Relaxed structures from a DFT study of the aqueous cleavage of the Si-O bond of Si(OSiH3)2F-OSiH3 (a cluster model of SiO2) by water (helped by H3PO4); 3 further explicit waters

They can include metastable forms and fragments. Learned potentials proposed many of the starting structures.

The reactants' complex (1 F, 20 H, 11 O, 1 P and 4 Si atoms, singlet), relaxed in B3LYP-D4 in a continuum of water:
37
pbc="F F F"
F 1.721 -3.085 1.664
Si 1.074 -2.086 0.587
O 0.366 -2.975 -0.539
Si 0.32 -3.856 -1.939
O 2.225 -1.142 0.014
Si 3.687 -0.383 -0.121
O -0.028 -1.183 1.371
Si -1.602 -1.305 1.938
O -1.538 4.545 1.838
O 0.219 3.629 0.22
P 0.153 2.088 0.004
O 0.721 1.501 1.367
O 1.206 1.84 -1.114
O -1.202 1.532 -0.295
O -1.702 -0.51 -2.02
O -3.203 2.458 1.349
O 0.793 0.037 -2.85
H -1.08 -3.872 -2.412
H 1.2 -3.213 -2.942
H 0.786 -5.232 -1.655
H 3.859 0.03 -1.53
H 3.716 0.792 0.775
H 4.752 -1.339 0.264
H -1.679 -2.461 2.859
H -2.515 -1.499 0.792
H -1.89 -0.043 2.646
H -1.234 4.549 2.759
H -2.218 3.822 1.783
H -0.455 4.015 0.898
H 0.536 0.541 1.481
H 1.035 1.082 -1.802
H -1.595 0.194 -1.335
H -1.906 -1.317 -1.526
H -2.539 2.032 0.756
H -3.299 1.845 2.095
H -0.101 -0.327 -2.61
H 1.415 -0.702 -2.769

The products' complex (1 F, 20 H, 11 O, 1 P and 4 Si atoms, singlet), relaxed in B3LYP-D4 in a continuum of water:
37
pbc="F F F"
F -0.438 3.796 1.005
Si -0.396 2.191 1.08
O -1.903 1.689 0.853
Si -3.13 0.627 1.179
O 0.196 1.776 2.506
Si 1.162 1.858 3.842
O -0.683 0.848 -2.215
Si -1.976 1.714 -2.804
O 0.598 1.662 -0.094
O -0.277 -1.256 1.082
P 1.253 -1.507 1.356
O 1.554 -1.428 2.797
O 2.041 -0.462 0.455
O 1.662 -2.904 0.765
O -0.936 -1.671 -1.425
O 1.326 -3.075 -1.837
O 2.999 -1.01 -2.163
H -4.4 1.381 1.087
H -3.118 -0.461 0.179
H -2.96 0.078 2.543
H 1.086 3.232 4.394
H 2.559 1.551 3.464
H 0.661 0.889 4.838
H -1.726 3.127 -2.439
H -3.24 1.238 -2.194
H -2.063 1.582 -4.279
H 1.537 -3.033 -0.229
H 0.167 1.383 -0.96
H -0.206 -2.274 -1.72
H -0.806 -0.119 -2
H 1.548 0.394 0.269
H -1.772 -2.132 -1.594
H -0.583 -1.407 0.132
H 1.495 -3.901 -2.316
H 2.005 -2.413 -2.135
H 3.95 -1.199 -2.193
H 2.815 -0.768 -1.232

An intermediate (1 F, 20 H, 11 O, 1 P and 4 Si atoms, singlet), relaxed in B3LYP-D4 in a continuum of water:
37
pbc="F F F"
F 0.986 -2.751 0.66
Si 0.252 -1.62 -0.387
O 1.701 -1.013 -0.912
Si 3.254 -1.393 -0.432
O -0.504 -2.783 -1.261
Si -0.501 -4.436 -1.301
O -0.461 -0.809 0.88
Si -1.128 -1.376 2.301
O -0.663 -0.375 -1.504
O -0.088 4.015 0.793
P 0.244 2.68 0.076
O 0.698 1.661 1.202
O 1.497 3.049 -0.774
O -0.873 2.08 -0.728
O -2.15 3.876 2.278
O -3.243 1.927 0.741
O 1.929 1.265 -2.564
H 4.138 -0.493 -1.206
H 3.428 -1.141 1.015
H 3.573 -2.802 -0.755
H -1.036 -4.99 -0.035
H -1.378 -4.836 -2.426
H 0.869 -4.95 -1.533
H -0.083 -1.497 3.342
H -1.77 -2.686 2.055
H -2.138 -0.376 2.714
H -0.733 0.6 -1.231
H -0.466 -0.409 -2.455
H -0.917 3.997 1.416
H 0.281 0.766 1.123
H 1.725 2.36 -1.502
H -2.667 3.176 1.796
H -2.696 4.677 2.242
H -2.444 1.869 0.168
H -3.29 1.074 1.198
H 1.818 0.419 -2.075
H 2.833 1.245 -2.917

An intermediate (1 F, 20 H, 11 O, 1 P and 4 Si atoms, singlet), relaxed in B3LYP-D4 in a continuum of water:
37
pbc="F F F"
F 0.233 0.15 -2.348
Si 0.031 0.823 -0.779
O -0.202 1.468 0.873
Si -0.875 2.916 1.299
O 1.624 0.426 -0.417
Si 2.753 1.209 0.51
O -0.285 2.328 -1.408
Si -0.333 3.007 -2.906
O -1.21 -0.271 -0.485
O -1.453 -1.752 4.055
P -0.886 -1.495 2.603
O 0.09 -0.278 2.702
O -0.225 -2.753 2.152
O -2.105 -1.049 1.734
O 2.256 -2.135 -1.15
O -1.619 -2.592 -1.907
O 0.263 -3.428 -0.264
H -0.007 4.064 0.946
H -1.022 2.877 2.777
H -2.217 3.105 0.698
H 4.077 0.75 0.03
H 2.639 2.675 0.33
H 2.62 0.872 1.945
H -0.655 4.442 -2.718
H -1.383 2.383 -3.748
H 0.978 2.891 -3.59
H -1.813 -0.697 0.803
H -1.349 -0.983 -1.147
H -1.849 -0.979 4.494
H -0.019 0.456 1.984
H 0.046 -3.131 0.694
H 3.089 -2.365 -0.707
H 2.091 -1.185 -0.933
H -2.506 -2.979 -1.818
H -1.379 -2.7 -2.842
H -0.497 -3.16 -0.87
H 1.101 -2.91 -0.592

An intermediate (1 F, 20 H, 11 O, 1 P and 4 Si atoms, singlet), relaxed in B3LYP-D4 in a continuum of water:
37
pbc="F F F"
F -1.129 -2.479 -2.544
Si -0.642 -1.7 -1.13
O 0.837 -1.307 -1.705
Si 2.337 -0.725 -1.374
O -0.837 -3.042 -0.192
Si -1.274 -4.622 -0.39
O -0.233 -0.85 0.542
Si -0.159 -1.643 2.034
O -1.841 -0.528 -1.271
O 0.158 3.952 -0.409
P -0.521 2.631 -0.166
O 0.295 1.586 0.575
O -0.945 2.043 -1.584
O -1.865 2.925 0.615
O 2.554 4.272 0.043
O -3.264 0.713 0.784
O 2.808 2.128 1.345
H 2.691 -0.945 0.048
H 3.302 -1.448 -2.237
H 2.393 0.722 -1.683
H -2.662 -4.717 -0.9
H -0.35 -5.306 -1.326
H -1.189 -5.255 0.946
H -1.485 -2.17 2.413
H 0.24 -0.573 2.977
H 0.869 -2.7 2.015
H -2.434 2.099 0.754
H -2.43 -0.666 -2.03
H 1.507 4.157 -0.197
H -0.036 0.177 0.549
H -1.298 1.116 -1.535
H 2.778 3.419 0.602
H 3.065 4.229 -0.784
H -3.181 0.242 1.628
H -2.784 0.16 0.126
H 1.875 1.84 1.155
H 2.853 2.263 2.305
